Relaxed crystal structures

PtOF2 (Cmmm), relaxed in r2SCAN+rVV10:
{"group": "Cmmm", "cell": {"a": 5.162, "b": 6.402, "c": 3.609}, "sites": [["Pt", "2a", 0, 0, 0], ["O", "2d", 0, 0, 0.5], ["F", "4i", 0, 0.2995, 0]]}

PtOF2 (P21/c), relaxed in r2SCAN+rVV10:
{"group": "P2_1/c", "cell": {"a": 7.399, "b": 4.646, "c": 5.355, "beta": 94.01}, "sites": [["Pt", "4e", 0.1735, 0.0079, 0.1785], ["O", "4e", 0.0869, 0.1414, 0.8412], ["F", "4e", 0.2699, 0.6645, 1.0051], ["F", "4e", 0.4057, 0.1747, 0.1766]]}

PtOF2 (Cc), relaxed in r2SCAN+rVV10:
{"group": "Cc", "cell": {"a": 8.529, "b": 4.712, "c": 5.347, "beta": 121.35}, "sites": [["Pt", "4a", 0, 0.2272, 0], ["O", "4a", 0.0883, 0.0982, 0.7529], ["F", "4a", 0.2474, 0.4187, 0.2495], ["F", "4a", 0.4127, 0.09, 0.7503]]}

PtOF2 (Pbcn), relaxed in r2SCAN+rVV10:
{"group": "Pbcn", "cell": {"a": 13.246, "b": 5.637, "c": 5.216}, "sites": [["Pt", "8d", 0.1733, 0.3568, 0.7511], ["O", "8d", 0.2437, 0.1023, 0.5639], ["F", "8d", 0.0918, 0.3852, 0.4244], ["F", "8d", 0.0852, 0.1359, 0.9119]]}

PtOF2 (C2/m), relaxed in r2SCAN+rVV10:
{"group": "C2/m", "cell": {"a": 14.378, "b": 3.107, "c": 4.52, "beta": 106.77}, "sites": [["Pt", "4i", 0.3393, 0, -0.0274], ["O", "4i", 0.2425, 0, 0.2279], ["F", "4i", 0.4194, 0.5, 0.1883], ["F", "4i", 0.4195, 0, 0.7016]]}

PtOF2 (Pnnm), relaxed in r2SCAN+rVV10:
{"group": "Pnnm", "cell": {"a": 13.193, "b": 4.578, "c": 3.108}, "sites": [["Pt", "4g", 0.3318, -0.0916, 0], ["O", "4g", 0.2489, 0.5398, 0], ["F", "4g", 0.4216, 0.2349, 0], ["F", "4g", 0.089, 0.2456, 0]]}

PtOF2 (Cmc21), relaxed in r2SCAN+rVV10:
{"group": "Cmc2_1", "cell": {"a": 3.11, "b": 13.156, "c": 4.577}, "sites": [["Pt", "4a", 0, 0.332, 0.9084], ["O", "4a", 0, 0.2489, 0.5396], ["F", "4a", 0, 0.4222, 0.2345], ["F", "4a", 0, 0.0885, 0.2462]]}

PtOF2 (C2/m), relaxed in r2SCAN+rVV10:
{"group": "I2/m", "cell": {"a": 11.394, "b": 3.101, "c": 11.162, "beta": 92.76}, "sites": [["Pt", "4i", 0.0361, 0, 0.7972], ["O", "4i", 0.1074, 0, 0.9661], ["F", "4i", 0.9622, 0, 0.6416], ["F", "4i", 0.6385, 0, 0.2524], ["Pt", "4i", 0.6864, 0, 0.5435], ["O", "4i", 0.566, 0, 0.6703], ["F", "4i", 0.8092, 0, 0.435], ["F", "4i", 0.2626, 0, 0.1336]]}

PtOF2 (P21/c), relaxed in r2SCAN+rVV10:
{"group": "P2_1/c", "cell": {"a": 7.424, "b": 4.589, "c": 5.421, "beta": 96.11}, "sites": [["Pt", "4e", 0.1718, 0.0102, 0.1871], ["O", "4e", 0.0479, 0.2442, 0.9147], ["F", "4e", 0.2919, 0.7401, 0.9636], ["F", "4e", 0.379, 0.2509, 0.2436]]}

PtOF2 (P21/c), relaxed in r2SCAN+rVV10:
{"group": "P2_1/c", "cell": {"a": 8.135, "b": 4.593, "c": 5.42, "beta": 115.55}, "sites": [["Pt", "4e", 0.1727, 0.0103, 0.2741], ["O", "4e", 0.048, 0.2443, 0.939], ["F", "4e", 0.2933, 0.74, 0.1111], ["F", "4e", 0.3805, 0.2521, 0.4359]]}

PtOF2 (P21212), relaxed in r2SCAN+rVV10:
{"group": "P2_12_12", "cell": {"a": 4.538, "b": 4.642, "c": 8.767}, "sites": [["Pt", "2a", 0, 0, 0.0849], ["Pt", "2a", 0, 0, 0.7375], ["O", "4c", 0.2566, 0.3553, 0.0857], ["F", "4c", 0.2548, 0.3425, 0.7384], ["F", "4c", 0.26, 0.33, 0.4134]]}

PtOF2 (Pbcn), relaxed in r2SCAN+rVV10:
{"group": "Pbcn", "cell": {"a": 4.592, "b": 5.421, "c": 14.696}, "sites": [["Pt", "8d", 0.0103, 0.1618, 0.0863], ["O", "8d", 0.2441, 0.9074, 0.024], ["F", "8d", 0.7399, 0.921, 0.1465], ["F", "8d", 0.2521, 0.1865, 0.1902]]}

PtOF2 (Cmc21), relaxed in r2SCAN:
{"group": "Cmc2_1", "cell": {"a": 3.111, "b": 13.46, "c": 4.651}, "sites": [["Pt", "4a", 0, 0.3297, 0.9084], ["O", "4a", 0, 0.249, 0.5417], ["F", "4a", 0, 0.4184, 0.2276], ["F", "4a", 0, 0.0926, 0.2474]]}
